Relaxed structures: Y2Se2Te

In Y2Se2Te, a fraction x of the Se atoms was replaced by S. Every composition used one cell of 10 atoms with 4 of these sites, and the atoms and the lattice relaxed.

Y2Se2Te (Immm), relaxed in LDA (CP2K):
{"group": "Immm", "cell": {"a": 4.124, "b": 5.553, "c": 12.939}, "sites": [["Se", "4j", 0, 0.5, 0.1852], ["Te", "2b", 0, 0.5, 0.5], ["Y", "4i", 0, 0, 0.1683]]}

Y2SeSTe (Imm2), relaxed in LDA (CP2K):
{"group": "Imm2", "cell": {"a": 4.099, "b": 5.428, "c": 12.963}, "sites": [["S", "2b", 0, 0.5, 0.805], ["Se", "2b", 0, 0.5, 0.1874], ["Te", "2b", 0, 0.5, 0.5012], ["Y", "2a", 0, 0, 0.172], ["Y", "2a", 0, 0, 0.8343]]}
